Relaxed surfaces of TlBa2TaNb2O10 (Cmcm)

Miller indices refer to the conventional cell with roughly a = 4.0 Å, b = 31.2 Å, c = 7.9 Å. A slab's termination, or an adsorbate's site, needn't be the most stable one. Unless it was free, the lattice is the bulk crystal's, which may come from another functional.

A (010) slab (4 Ba, 4 Nb, 20 O, 2 Ta and 2 Tl atoms), relaxed in r2SCAN:
32
Lattice="3.9692 0 0 0 7.9303 0 0 0 30.6189" pbc="T T F"
Tl 0 5.948 8.079
O 1.985 4.218 8.965
O 1.985 7.677 8.965
Nb 1.985 3.98 10.706
Nb 1.985 7.915 10.706
O 1.985 1.983 11.026
O 0 3.984 11.096
O 0 7.911 11.096
O 1.985 5.948 11.198
Ba 0 1.983 13.007
Ba 0 5.948 13.049
O 1.985 0.034 13.341
O 1.985 3.932 13.341
O 0 0 15.309
Ta 1.985 0 15.309
O 1.985 1.983 15.341
O 0 3.965 15.309
Ta 1.985 3.965 15.309
O 1.985 5.948 15.278
O 1.985 3.999 17.278
O 1.985 7.897 17.278
Ba 0 1.983 17.569
Ba 0 5.948 17.611
O 1.985 1.983 19.421
O 0 0.019 19.523
O 0 3.946 19.523
O 1.985 5.948 19.593
Nb 1.985 0.015 19.913
Nb 1.985 3.95 19.913
O 1.985 0.253 21.653
O 1.985 3.712 21.653
Tl 0 1.983 22.54

A (110) slab (20 Ba, 20 Nb, 100 O, 10 Ta and 10 Tl atoms), relaxed in r2SCAN:
160
Lattice="7.9303 0 0 0 15.7935 0 0 0 35.4889" pbc="T T F"
O 3.961 0.135 7.818
Ba 2.066 2.177 8.081
Ba 5.837 2.192 8.08
O 7.914 0.568 8.222
O 3.94 3.975 8.398
O 7.922 3.628 8.559
Tl 2.151 7.798 8.66
O 3.85 9.714 8.778
O 0.08 9.475 9.045
O 5.964 11.463 9.399
O 1.935 11.561 9.411
O 7.885 13.394 9.42
Nb 0.048 11.166 9.586
Nb 4.006 11.306 9.557
O 3.969 13.449 9.628
Ta 3.958 15.451 9.57
Ta 7.916 15.216 9.67
O 1.943 15.505 9.884
O 5.965 15.531 9.902
O 3.947 1.585 10.072
Nb 3.947 4.36 10.209
O 0.004 6.163 10.207
O 1.967 3.879 10.34
O 5.933 3.888 10.329
Nb 7.915 4.381 10.261
O 3.902 6.139 10.357
Tl 6.102 7.977 10.562
O 3.967 11.128 11.426
O 7.925 11.175 11.454
Ba 2.019 13.16 11.645
Ba 5.914 13.16 11.644
O 7.926 15.413 11.705
O 3.953 15.23 11.832
Ba 2.056 1.745 12.007
Ba 5.852 1.752 12.005
O 7.919 3.58 12.162
O 3.948 3.701 12.248
Tl 2.179 6.957 12.57
O 4.019 8.823 13.291
O 7.862 8.828 13.257
O 1.981 10.952 13.398
O 5.944 10.995 13.404
Nb 3.965 10.567 13.483
Nb 7.924 10.563 13.469
O 0.003 13.216 13.548
O 3.952 13.144 13.645
Ta 3.959 15.134 13.735
O 5.947 15.135 13.78
O 1.97 15.15 13.792
Ta 7.924 15.176 13.76
O 7.914 1.321 13.947
O 3.967 1.296 13.954
Nb 7.926 3.887 14.13
O 1.976 3.496 14.18
O 5.937 3.534 14.191
Nb 3.957 3.945 14.157
O 0.046 5.638 14.25
O 3.889 5.703 14.338
Tl 6.019 7.45 14.917
O 3.965 10.785 15.41
O 7.919 10.802 15.396
Ba 1.977 12.722 15.58
Ba 5.942 12.73 15.581
O 7.918 14.97 15.735
O 3.964 14.957 15.78
Ba 1.983 1.428 15.96
Ba 5.933 1.436 15.961
O 7.929 3.345 16.129
O 3.948 3.343 16.152
Tl 2.025 6.643 16.549
O 4.007 8.459 17.242
O 7.867 8.461 17.218
Nb 3.961 10.206 17.41
Nb 7.922 10.209 17.395
O 1.976 10.595 17.358
O 5.94 10.626 17.364
O 0 12.839 17.558
O 3.951 12.83 17.591
O 1.976 14.803 17.739
Ta 3.959 14.793 17.736
O 5.941 14.789 17.75
Ta 7.924 14.798 17.753
O 3.965 0.96 17.931
O 7.916 0.968 17.898
O 1.975 3.172 18.125
O 5.941 3.203 18.131
Nb 3.957 3.589 18.094
Nb 7.926 3.592 18.079
O 0.042 5.339 18.247
O 3.902 5.337 18.271
Tl 5.99 7.156 18.94
O 7.914 10.456 19.337
O 3.964 10.454 19.36
Ba 1.968 12.362 19.528
Ba 5.948 12.37 19.528
O 7.929 14.635 19.709
O 3.953 14.622 19.754
Ba 1.977 1.069 19.908
Ba 5.942 1.077 19.909
O 0 3.013 20.079
O 3.954 2.997 20.093
Tl 2.054 6.348 20.571
O 7.854 8.096 21.151
O 4.011 8.16 21.239
Nb 7.922 9.853 21.332
O 1.972 10.264 21.298
O 5.941 10.302 21.309
Nb 3.961 9.912 21.359
O 0.001 12.502 21.535
O 3.949 12.477 21.542
Ta 3.959 14.416 21.729
O 5.935 14.441 21.697
O 1.982 14.457 21.709
O 7.918 0.654 21.844
Ta 7.925 14.458 21.754
O 3.968 0.583 21.941
Nb 0 3.232 22.006
Nb 3.959 3.235 22.019
O 1.979 2.804 22.085
O 5.946 2.847 22.091
O 0.054 4.975 22.198
O 3.897 4.971 22.232
Tl 6.144 6.841 22.919
O 7.913 10.098 23.241
O 3.954 10.218 23.327
Ba 1.887 12.046 23.484
Ba 6.021 12.053 23.482
O 7.918 14.361 23.656
Ba 1.949 0.638 23.845
Ba 5.984 0.638 23.844
O 3.96 14.179 23.784
O 3.96 2.623 24.035
O 0.001 2.67 24.063
Tl 2.137 5.821 24.927
O 7.867 7.659 25.131
O 5.932 9.919 25.149
Nb 3.95 9.417 25.228
O 1.968 9.911 25.16
O 3.969 7.635 25.282
Nb 7.912 9.438 25.28
O 7.912 12.214 25.417
O 2 14.061 25.587
O 5.908 14.087 25.605
Ta 3.951 14.376 25.819
O 0.003 0.349 25.861
Nb 0.041 2.493 25.932
Nb 4.014 2.632 25.903
Ta 7.923 14.141 25.919
O 3.92 0.405 26.068
O 5.9 2.238 26.078
O 1.999 2.335 26.09
O 4.045 4.323 26.444
O 7.815 4.085 26.711
Tl 6.116 6 26.829
O 3.957 10.17 26.93
O 7.905 9.823 27.091
O 3.949 13.23 27.267
Ba 1.872 11.606 27.409
Ba 6.031 11.621 27.408
O 7.926 13.664 27.671

A (111) slab (12 Ba, 12 Nb, 60 O, 6 Ta and 6 Tl atoms), relaxed in r2SCAN with the first 35 atoms held:
96
Lattice="8.8682 0 0 0.8883 15.7685 0 0 0 26.1922" pbc="T T F"
O 5.277 6.518 11.238
Ba 3.549 13.599 11.17
O 7.095 0.095 11.427
O 0.842 9.455 11.571
Ba 2.661 2.364 11.684
Nb 0.889 11.197 11.792
O 5.329 11.593 11.84
O 7.095 4.289 11.902
O 0.893 13.812 12.09
Ta 0 0 12.309
O 4.434 0 12.309
Tl 2.661 7.462 12.261
Tl 7.095 8.306 12.357
O 8.863 1.957 12.528
O 2.661 11.479 12.716
O 4.428 4.175 12.779
Nb 8.868 4.571 12.827
Ba 7.095 13.405 12.935
O 8.914 6.313 13.047
O 2.661 15.674 13.192
Ba 6.207 2.17 13.448
O 4.48 9.25 13.38
Nb 4.434 10.997 13.555
O 8.862 11.394 13.597
O 1.773 4.067 13.663
O 4.429 13.612 13.848
Ta 4.434 15.569 14.073
O 8.868 15.569 14.073
O 3.551 1.757 14.297
O 7.986 3.975 14.549
O 6.207 11.302 14.482
Nb 3.546 4.371 14.591
Ba 1.773 13.199 14.697
O 3.5 6.119 14.765
O 6.207 15.464 14.954
O 2.28 11.099 7.121
O 0.122 0.195 7.836
O 1.078 4.798 8.106
Ba 4.428 2.674 8.259
O 2.788 13.94 8.398
O 7.183 11.806 8.481
Nb 2.862 12.025 8.478
O 1.964 2.075 8.698
Ta 1.665 0.246 8.789
O 6.238 0.651 8.824
Tl 9.287 9.084 8.83
Tl 5.021 7.699 9.034
Ba 8.526 13.929 8.955
O 4.512 11.509 9.171
O 6.114 4.422 9.319
O 3.58 0.154 9.516
Ba 8.047 2.595 9.538
Nb 1.82 5.297 9.615
O 1.901 7.119 9.695
O 3.528 4.505 9.989
O 6.531 9.445 9.958
Nb 6.371 11.264 9.983
O 1.709 11.747 9.973
O 6.294 14.021 10.34
Ta 5.338 0.183 10.39
O 0.946 0.159 10.525
O 5.173 2.211 10.795
O 0.816 4.38 11.001
Nb 5.409 4.712 11.019
O 8.04 11.696 11.029
Ba 0.715 1.983 15.053
O 7.972 9.146 15.328
O 5.288 3.838 15.375
Nb 7.88 10.915 15.388
O 3.586 11.203 15.381
O 8.147 13.365 15.573
Tl 0.584 7.077 15.822
Ta 7.852 15.274 15.949
Tl 5.158 7.921 15.954
O 3.562 15.372 16.021
O 7.172 1.406 16.122
O 2.763 3.726 16.401
Nb 6.963 4.371 16.37
O 6.897 6.142 16.445
O 0.869 11.236 16.407
Nb 2.538 10.391 16.785
Ba 5.153 12.886 16.843
O 2.517 8.612 16.916
O 0.887 15.032 17.035
O 8.844 3.948 17.15
O 7.14 11.325 17.103
Ba 4.83 1.845 17.213
O 6.958 14.874 17.552
Ta 2.572 15.57 17.595
Nb 1.616 3.591 17.896
O 6.232 3.715 17.886
O 1.873 1.614 18.192
O 3.212 11.263 18.192
Ba 8.775 12.798 18.232
O 3.215 14.334 18.681
O 2.057 4.612 19.208

A (112) slab (16 Ba, 16 Nb, 80 O, 8 Ta and 8 Tl atoms), relaxed in r2SCAN with the first 52 atoms held:
128
Lattice="11.2209 0 0 1.4041 15.7309 0 0 0 27.7197" pbc="T T F"
Tl 9.82 8.351 11.8
O 1.368 9.403 11.858
O 7.051 9.397 11.93
Nb 1.404 11.149 12.051
Nb 7.014 11.149 12.05
Ba 4.209 13.456 12.257
Ba 9.82 13.462 12.257
O 1.408 13.769 12.289
O 7.01 13.77 12.281
Ta 0 0 12.461
Ta 5.61 0 12.461
O 5.615 1.961 12.64
O 11.217 1.962 12.632
Ba 2.805 2.269 12.664
Ba 8.416 2.275 12.664
Nb 5.611 4.582 12.871
Nb 11.221 4.582 12.871
O 5.574 6.334 12.991
O 11.257 6.328 13.063
Tl 2.805 7.38 13.121
O 2.805 11.406 13.482
O 5.616 11.421 13.488
O 8.416 11.429 13.484
O 11.216 11.421 13.478
O 2.805 15.611 13.858
O 5.61 15.606 13.858
O 8.416 15.601 13.857
O 11.221 15.606 13.858
O 1.401 4.052 14.232
O 4.201 4.06 14.227
O 7.012 4.075 14.234
O 9.822 4.059 14.237
Tl 7.012 8.101 14.594
O 4.243 9.146 14.724
O 9.781 9.153 14.652
Nb 4.206 10.899 14.844
Nb 9.817 10.899 14.845
Ba 1.401 13.206 15.051
Ba 7.012 13.211 15.051
O 4.202 13.52 15.075
O 9.821 13.519 15.083
Ta 4.206 15.481 15.255
Ta 9.817 15.481 15.255
O 2.806 1.711 15.434
O 8.409 1.712 15.426
Ba 5.608 2.025 15.458
Ba 11.218 2.019 15.458
Nb 2.803 4.332 15.665
Nb 8.413 4.332 15.665
O 2.766 6.084 15.785
O 8.449 6.078 15.857
Tl 11.218 7.13 15.915
O 9.622 11.849 7.929
O 4.203 10.977 7.956
O 7.12 0.504 8.257
Ba 7.631 13.852 8.392
O 5.691 15.676 8.403
O 10.09 0.476 8.578
O 1.529 4.651 8.922
O 8.094 5.542 8.877
O 4.391 4.748 8.976
Tl 1.597 8.415 9.148
Tl 5.6 6.838 9.239
O 3.917 13.786 9.202
Ba 5.469 2.377 9.284
Ba 12.364 13.91 9.32
O 10.076 9.312 9.398
Nb 4.203 11.902 9.427
Ta 8.476 0.357 9.507
Nb 9.831 11.081 9.522
O 2.752 1.923 9.578
O 9.824 14.196 9.589
Ta 2.982 0.091 9.668
O 8.439 2.576 9.705
Ba 11.426 2.566 9.682
Nb 2.875 4.99 10.072
Nb 8.38 4.399 10.181
O 2.918 6.806 10.371
O 5.699 11.712 10.538
O 2.748 11.56 10.58
O 8.37 11.623 10.628
O 11.325 11.732 10.607
O 2.658 15.7 10.829
O 6.93 0.314 11.052
O 4.023 0.022 11.193
O 9.712 0.239 11.234
O 9.899 4.489 11.31
O 6.948 4.375 11.352
O 4.218 4.217 11.57
O 1.406 4.266 11.571
O 5.567 11.286 16.15
O 8.466 11.254 16.17
O 11.171 11.079 16.344
O 2.858 11.153 16.334
O 2.779 15.528 16.594
O 11.261 15.54 16.572
O 8.453 15.449 16.844
O 5.571 15.406 16.855
O 7.059 3.697 17.007
O 4.169 3.771 17.114
O 6.816 8.79 17.15
O 1.513 3.82 17.177
O 9.686 3.863 17.159
O 1.471 8.509 17.179
Nb 1.436 10.292 17.269
Nb 6.95 10.573 17.697
O 1.314 13.315 17.723
Tl 4.435 8.196 17.931
Ta 7.031 14.86 17.911
O 7.098 13.04 18.094
Nb 5.689 4.342 18.176
Ta 12.519 15.099 18.176
Nb 11.196 3.62 18.282
Ba 10.013 12.444 18.375
Ba 2.785 1.396 18.495
O 11.177 1.75 18.462
Tl 8.273 7.467 18.498
Ba 3.81 12.549 18.485
O 5.913 6.07 18.622
Ba 8.194 1.493 18.735
O 8.401 10.504 18.809
O 5.498 10.671 18.815
O 1.536 10.834 18.963
O 2.87 15.106 19.226
O 10.972 15.117 19.228
O 5.669 0.143 19.385
O 5.913 3.196 19.517
O 11.166 4.415 19.824

A (111) slab (12 Ba, 12 Nb, 60 O, 6 Ta and 6 Tl atoms), relaxed in r2SCAN with the first 35 atoms held:
96
Lattice="8.8682 0 0 0.8883 15.7685 0 0 0 26.2366" pbc="T T F"
O 7.095 0.095 11.283
O 0.842 9.455 11.427
Ba 2.661 2.364 11.54
Nb 0.889 11.197 11.647
O 5.329 11.593 11.695
O 7.095 4.289 11.758
O 0.893 13.812 11.946
Tl 2.661 7.462 12.117
Ta 0 0 12.165
O 4.434 0 12.165
Tl 7.095 8.306 12.213
O 8.863 1.957 12.384
O 4.428 4.175 12.635
O 2.661 11.479 12.572
Nb 8.868 4.571 12.683
Ba 7.095 13.405 12.79
O 8.914 6.313 12.903
O 2.661 15.674 13.047
O 4.48 9.25 13.236
Ba 6.207 2.17 13.304
Nb 4.434 10.997 13.411
O 1.773 4.067 13.519
O 8.862 11.394 13.452
O 4.429 13.612 13.704
Ta 4.434 15.569 13.929
O 8.868 15.569 13.929
O 3.551 1.757 14.153
O 6.207 11.302 14.338
O 7.986 3.975 14.405
Nb 3.546 4.371 14.446
O 3.5 6.119 14.621
Ba 1.773 13.199 14.553
O 6.207 15.464 14.81
O 7.934 9.056 14.954
Ba 0.885 1.964 15.067
O 2.306 10.811 7.138
O 1.327 1.242 7.513
Ba 4.51 2.726 8.045
O 1.189 4.318 8.008
O 2.551 13.933 7.982
Nb 2.807 11.973 8.335
O 7.019 11.865 8.359
Ta 2.752 15.746 8.623
O 6.311 0.687 8.702
Tl 5.057 7.548 8.732
Tl 9.315 8.975 8.683
O 4.429 11.603 9.083
Ba 8.452 13.755 9.067
O 6.117 4.275 9.152
O 1.887 7.007 9.217
O 3.528 0.491 9.253
Nb 1.85 5.192 9.408
Ba 8.094 2.663 9.478
O 6.409 9.401 9.722
O 3.518 4.376 9.795
O 1.656 11.837 9.801
Nb 6.31 11.193 9.883
O 6.126 14.153 10.115
O 0.818 0.183 10.154
Ta 5.432 0.278 10.331
O 5.152 2.227 10.647
O 0.829 4.39 10.809
O 8.004 11.701 10.82
Nb 5.408 4.634 10.908
O 5.243 6.432 10.876
Ba 3.705 13.598 11.233
O 5.252 3.854 15.167
O 3.583 11.212 15.175
Nb 7.875 10.815 15.271
O 8.164 13.412 15.45
O 3.452 15.417 15.676
Tl 0.475 6.911 15.751
O 6.963 1.544 15.884
Ta 7.921 15.371 15.894
Tl 5.223 7.786 16.003
O 2.698 3.813 16.214
O 0.845 11.091 16.213
Nb 6.885 4.157 16.339
O 6.854 5.947 16.383
O 2.488 8.5 16.381
Nb 2.56 10.27 16.546
O 7.138 11.145 16.942
Ba 5.121 12.818 16.922
O 9.646 15.452 16.863
O 8.761 3.836 17.084
O 2.392 13.419 17.307
Ba 4.725 1.532 17.43
O 6.984 14.906 17.428
Ta 2.714 15.263 17.4
O 1.781 1.564 17.771
Nb 1.599 3.482 17.755
O 6.039 3.612 17.816
O 3.421 10.755 18.018
Ba 8.835 12.857 17.984
O 4.196 15.137 18.443
O 2.069 4.278 19.211

A (110) slab (12 Ba, 12 Nb, 60 O, 6 Ta and 6 Tl atoms), relaxed in r2SCAN with the first 32 atoms held:
96
Lattice="7.9303 0 0 0 15.7935 0 0 0 27.2102" pbc="T T F"
O 3.972 11.376 11.838
O 7.923 11.376 11.838
Ba 1.983 13.278 12.079
Ba 5.948 13.284 12.079
O 0 15.544 12.366
O 3.965 15.544 12.366
Ba 1.983 2.011 12.652
Ba 5.948 2.017 12.653
O 0.007 3.919 12.894
O 3.958 3.919 12.894
Tl 1.983 7.101 13.297
O 4.016 8.989 13.536
O 7.879 8.989 13.536
Nb 0 10.731 13.757
Nb 3.965 10.731 13.757
O 1.983 11.112 13.805
O 5.948 11.134 13.808
O 0.006 13.341 14.087
O 3.959 13.341 14.087
Ta 0 15.295 14.335
O 1.983 15.3 14.335
Ta 3.965 15.295 14.335
O 5.948 15.29 14.334
O 3.971 1.455 14.582
O 7.925 1.455 14.582
O 1.983 3.662 14.862
O 5.948 3.684 14.864
Nb 0 4.065 14.913
Nb 3.965 4.065 14.913
O 0.051 5.807 15.133
O 3.914 5.807 15.133
Tl 5.948 7.695 15.372
O 0.004 12.046 8.018
O 3.961 12.046 8.018
Ba 1.983 13.707 8.163
Ba 5.948 13.692 8.171
O 0.005 0.278 8.344
O 3.96 0.278 8.344
Ba 1.983 2.561 8.76
Ba 5.948 2.591 8.769
O 0.017 4.241 9.03
O 3.948 4.241 9.03
Tl 1.983 7.656 9.237
O 0.058 9.484 9.482
O 3.907 9.484 9.482
Nb 0.011 11.245 9.703
Nb 3.954 11.245 9.703
O 5.948 11.632 9.919
O 1.983 11.694 9.922
Ta 3.967 0.031 10.197
Ta 7.928 0.031 10.197
O 3.966 13.863 10.16
O 7.929 13.863 10.16
O 1.983 0.032 10.366
O 5.948 0.005 10.357
O 3.991 1.949 10.656
O 7.905 1.949 10.656
Nb 0.015 4.582 10.862
Nb 3.95 4.582 10.862
Tl 5.948 8.217 10.949
O 1.983 4.075 10.965
O 5.948 4.196 10.964
O 0.164 6.349 11.053
O 3.801 6.349 11.053
O 3.97 10.922 15.899
O 7.925 10.922 15.899
Ba 1.983 12.86 15.935
Ba 5.948 12.848 15.952
O 0.001 15.029 16.423
O 3.964 15.029 16.423
Ba 1.983 1.467 16.486
Ba 5.948 1.454 16.465
O 3.968 3.323 16.933
O 7.927 3.323 16.933
Nb 0.007 10.76 17.789
Nb 3.958 10.76 17.789
O 5.948 10.927 17.928
O 1.983 11.076 17.899
Tl 1.983 7.38 18.007
O 0.149 9.083 18.345
O 3.816 9.083 18.345
O 4.007 12.855 18.274
O 7.888 12.855 18.274
Ta 0 14.778 18.273
Ta 3.965 14.778 18.273
O 1.983 14.73 18.396
O 5.948 14.81 18.405
O 0.044 0.851 18.795
O 3.921 0.851 18.795
O 5.948 2.646 18.785
Nb 3.97 2.94 18.809
Nb 7.925 2.94 18.809
O 1.983 2.789 18.852
O 4.126 4.308 19.936
O 7.77 4.308 19.936
Tl 5.948 5.782 20.579

A (110) slab (20 Ba, 20 Nb, 100 O, 10 Ta and 10 Tl atoms), relaxed in r2SCAN with the first 32 atoms held:
160
Lattice="7.9303 0 0 0 15.7935 0 0 0 35.0858" pbc="T T F"
O 3.972 10.877 15.776
O 7.923 10.877 15.776
Ba 1.983 12.779 16.017
Ba 5.948 12.785 16.017
O 0 15.045 16.304
O 3.965 15.045 16.304
Ba 1.983 1.512 16.59
Ba 5.948 1.518 16.591
O 0.007 3.42 16.832
O 3.958 3.42 16.832
Tl 1.983 6.603 17.235
O 4.016 8.49 17.474
O 7.879 8.49 17.474
Nb 0 10.232 17.694
Nb 3.965 10.232 17.694
O 1.983 10.613 17.743
O 5.948 10.636 17.745
O 0.006 12.842 18.025
O 3.959 12.842 18.025
Ta 0 14.796 18.272
O 1.983 14.801 18.273
Ta 3.965 14.796 18.272
O 5.948 14.791 18.272
O 3.971 0.956 18.52
O 7.925 0.956 18.52
O 1.983 3.163 18.799
O 5.948 3.185 18.802
Nb 0 3.566 18.851
Nb 3.965 3.566 18.851
O 0.051 5.308 19.071
O 3.914 5.308 19.071
Tl 5.948 7.196 19.31
O 0.006 12.043 8.002
O 3.959 12.043 8.002
Ba 1.983 13.707 8.126
Ba 5.948 13.687 8.131
O 0.001 0.307 8.297
O 3.964 0.307 8.297
Ba 1.983 2.577 8.703
Ba 5.948 2.601 8.707
O 0.014 4.246 8.982
O 3.951 4.246 8.982
Tl 1.983 7.695 9.188
O 0.087 9.504 9.502
O 3.879 9.504 9.502
Nb 0.015 11.264 9.699
Nb 3.951 11.264 9.699
O 5.948 11.634 9.904
O 1.983 11.722 9.908
Ta 3.968 0.057 10.149
Ta 7.927 0.057 10.149
O 3.975 13.892 10.103
O 7.92 13.892 10.103
O 1.983 0.045 10.317
O 5.948 0.041 10.317
O 3.979 1.975 10.604
O 7.916 1.975 10.604
Nb 0.011 4.576 10.814
Nb 3.954 4.576 10.814
O 1.983 4.097 10.927
O 5.948 4.185 10.925
O 0.131 6.342 10.991
O 3.835 6.342 10.991
Tl 5.948 8.231 11.016
O 3.968 11.442 11.85
O 7.927 11.442 11.85
Ba 1.983 13.35 12.02
Ba 5.948 13.342 12.012
O 0.002 15.571 12.346
O 3.963 15.571 12.346
Ba 1.983 1.995 12.579
Ba 5.948 2.019 12.577
O 0.01 3.93 12.899
O 3.955 3.93 12.899
Tl 1.983 7.113 13.068
O 4.039 9.03 13.441
O 7.857 9.03 13.441
Nb 3.967 10.779 13.641
Nb 7.929 10.779 13.641
O 1.983 11.142 13.833
O 5.948 11.185 13.84
O 0.012 13.36 14.12
O 3.953 13.36 14.12
Ta 3.966 15.325 14.222
Ta 7.929 15.325 14.222
O 1.983 15.328 14.378
O 5.948 15.297 14.372
O 3.984 1.469 14.62
O 7.911 1.469 14.62
Nb 0.01 4.07 14.8
Nb 3.955 4.07 14.8
O 1.983 3.611 14.886
O 5.948 3.702 14.891
Tl 5.948 7.681 14.994
O 0.119 5.808 15.118
O 3.846 5.808 15.118
O 3.973 10.379 19.847
O 7.922 10.379 19.847
Ba 1.983 12.262 19.887
Ba 5.948 12.269 19.889
O 0 14.517 20.323
O 3.965 14.517 20.323
Ba 1.983 1.06 20.486
Ba 5.948 1.064 20.482
O 0.008 2.902 20.87
O 3.957 2.902 20.87
Tl 1.983 6.124 21.067
O 4.041 8.047 21.578
O 7.854 8.047 21.578
Nb 3.968 9.796 21.677
Nb 7.928 9.796 21.677
O 1.983 10.156 21.846
O 5.948 10.2 21.861
O 0.006 12.336 22.109
O 3.959 12.336 22.109
Ta 0.001 14.29 22.184
Ta 3.964 14.29 22.184
O 1.983 14.269 22.364
O 5.948 14.261 22.361
O 0.005 0.405 22.562
O 3.96 0.405 22.562
O 5.948 2.647 22.837
O 1.983 2.691 22.847
Nb 3.973 3.112 22.801
Nb 7.922 3.112 22.801
O 4.013 4.843 23.025
O 7.882 4.843 23.025
Tl 5.948 6.779 23.352
O 3.969 9.948 23.859
O 7.926 9.948 23.859
Ba 1.983 11.901 23.949
Ba 5.948 11.896 23.965
Ba 5.948 0.44 24.415
Ba 1.983 0.46 24.43
O 0 14.046 24.352
O 3.965 14.046 24.352
O 3.969 2.388 24.813
O 7.927 2.388 24.813
Nb 0.007 9.769 25.734
Nb 3.959 9.769 25.734
O 5.948 9.943 25.913
O 1.983 10.079 25.894
Tl 1.983 6.386 26.055
O 0.139 8.072 26.247
O 3.826 8.072 26.247
O 4 11.895 26.179
O 7.895 11.895 26.179
Ta 0 13.824 26.194
Ta 3.965 13.824 26.194
O 1.983 13.783 26.362
O 5.948 13.849 26.37
O 5.948 1.73 26.691
Nb 3.97 2.024 26.687
Nb 7.926 2.024 26.687
O 0.038 15.72 26.651
O 3.927 15.72 26.651
O 1.983 1.862 26.752
O 4.118 3.417 27.786
O 7.778 3.417 27.786
Tl 5.948 4.893 28.408

A (001) slab (8 Ba, 8 Nb, 40 O, 4 Ta and 4 Tl atoms), relaxed in r2SCAN with the first 32 atoms held:
64
Lattice="3.9692 0 0 -1.9846 15.6683 0 0 0 29.7292" pbc="T T F"
O 0 0.005 11.865
Ba 1.985 2.278 11.865
O 0 4.194 11.865
Tl 1.985 7.409 11.865
O 1.985 11.452 11.865
Ba 0 13.384 11.865
Ta 0 0 13.848
O 1.985 0 13.848
O 1.985 4.202 13.84
Nb 0 4.6 13.848
O 0 6.356 13.797
Nb 1.985 11.068 13.847
O 1.985 13.699 13.842
O 0 1.969 13.854
O 1.985 9.312 13.899
O 0 11.467 13.855
Ba 1.985 2.284 15.83
O 0 4.216 15.83
Tl 0 8.259 15.83
O 1.985 11.475 15.83
Ba 0 13.39 15.83
O 1.985 15.663 15.83
Ta 0 0 17.813
O 1.985 0 17.813
O 0 1.969 17.807
O 1.985 4.202 17.82
Nb 0 4.6 17.813
O 1.985 9.312 17.762
Nb 1.985 11.068 17.813
O 0 11.467 17.806
O 1.985 13.699 17.819
O 0 6.356 17.864
O 1.985 15.651 7.844
Ba 1.985 2.351 7.971
O 0 4.072 8.033
O 1.985 11.664 8.011
Ba 0 13.384 7.951
Tl 0 8.283 8.3
Ta 0 0 9.734
O 1.985 9.296 9.699
Nb 0 4.604 9.817
Nb 1.985 11.116 9.791
O 0 15.662 9.848
O 0 1.968 9.868
O 1.985 4.191 9.94
O 0 6.412 9.876
O 0 11.489 9.906
O 1.985 13.69 9.889
Ba 1.985 2.211 19.771
Ba 0 13.441 19.786
O 0 0.015 19.879
O 0 4.103 19.889
O 1.985 11.533 19.884
Tl 1.985 7.451 21.094
Ta 0 0.006 21.756
Nb 0 4.159 21.763
Nb 1.985 11.478 21.774
O 1.985 0.024 21.925
O 0 1.949 21.913
O 1.985 13.762 21.905
O 1.985 3.91 21.951
O 0 11.792 21.953
O 0 5.878 22.211
O 1.985 9.805 22.279
